Relaxed point defects in Ni3Si2 (Cmcm)

Each is one defect in a periodic cell, named by the atoms that it adds and removes. Nearby atoms may have rearranged, and its site needn't be the most stable one. Unless it was free, the lattice is the bulk crystal's, which may come from another functional.

One interstitial S atom (Ni48SSi32), relaxed in r2SCAN with the lattice free:
81
Lattice="6.0922 5.4031 6.868 -6.099 5.3828 6.8897 6.0742 -5.3949 6.8776" pbc="T T T"
Ni 0.051 0.049 0.081
Si 1.508 -0.616 1.739
Ni 2.207 1.165 3.068
Ni 0.017 0.062 3.445
Ni 2.104 -1.242 3.882
Ni 0.068 2.586 3.876
Ni 3.884 0.037 5.148
Ni 3.702 -2.683 5.182
Si 1.416 0.648 5.188
Ni 2.58 2.555 5.172
Ni -2.313 2.77 5.17
Ni 4.245 4.058 6.419
Ni 2.119 -1.186 6.502
Ni -0.011 2.549 6.477
Ni -3.962 4.147 6.504
Si 4.337 1.615 6.718
Ni -0.006 0.03 6.907
Si 4.211 -1.673 7.211
Ni 2.121 1.264 7.322
Ni 6.165 2.842 7.338
Si -1.887 3.599 7.321
Si 1.828 3.539 7.365
Si 6.083 -3.695 8.623
Ni 6.082 -1.249 8.586
Si 1.466 -0.615 8.621
Ni 3.947 0.137 8.639
Si -0.003 1.686 8.619
Ni 3.665 2.828 8.584
Ni 0.008 4.151 8.631
Si 4.67 4.822 8.615
Ni -2.131 5.475 8.579
Si 0.088 6.422 8.582
Si 6.214 1.014 8.741
Ni 2.235 5.377 8.763
Si 8.039 -2.076 9.608
Si 4.189 -1.793 9.907
Ni 2.094 1.289 9.928
Ni 6.092 2.956 9.905
Ni 4.005 6.699 9.919
Si -1.873 3.711 10.027
Si 1.845 3.666 10.118
Ni -0.011 -0.001 10.322
Si 4.243 1.798 10.559
Si -1.773 7.143 10.639
Ni 2.115 -1.255 10.73
Ni 7.248 -0.328 10.7
Si 7.976 1.837 10.718
Ni 4.008 4.175 10.745
Si 1.886 7.166 10.65
Ni -0.013 2.544 10.766
Ni 3.705 0.208 12.045
Si -0.069 4.427 12.023
Ni 2.178 5.329 11.998
Si 4.644 6.062 12.046
Ni 0.022 6.69 12.049
Si 5.592 -1.004 12.081
Si 1.387 0.649 12.075
Ni 6.048 1.337 12.079
Ni 2.451 2.628 12.061
Si 6.06 3.793 12.05
Si 0.133 9.126 12.057
S 8.515 -0.641 12.446
Si 7.985 1.892 13.319
Ni -0.039 2.562 13.351
Ni 3.973 4.18 13.378
Si 1.888 7.128 13.436
Si 4.24 1.803 13.486
Si 1.776 3.8 13.889
Ni 10.062 1.275 14.156
Ni 2.095 1.351 14.235
Ni 6.116 2.904 14.184
Ni 3.985 6.692 14.172
Ni 8.442 2.683 15.446
Ni 2.286 5.36 15.409
Ni 3.849 2.694 15.509
Si 4.655 4.811 15.495
Ni 2.338 8.075 15.505
Ni 6.118 2.894 16.783
Ni 3.988 6.717 16.805
Ni 3.892 4.207 17.626
Si 4.822 6.162 18.923
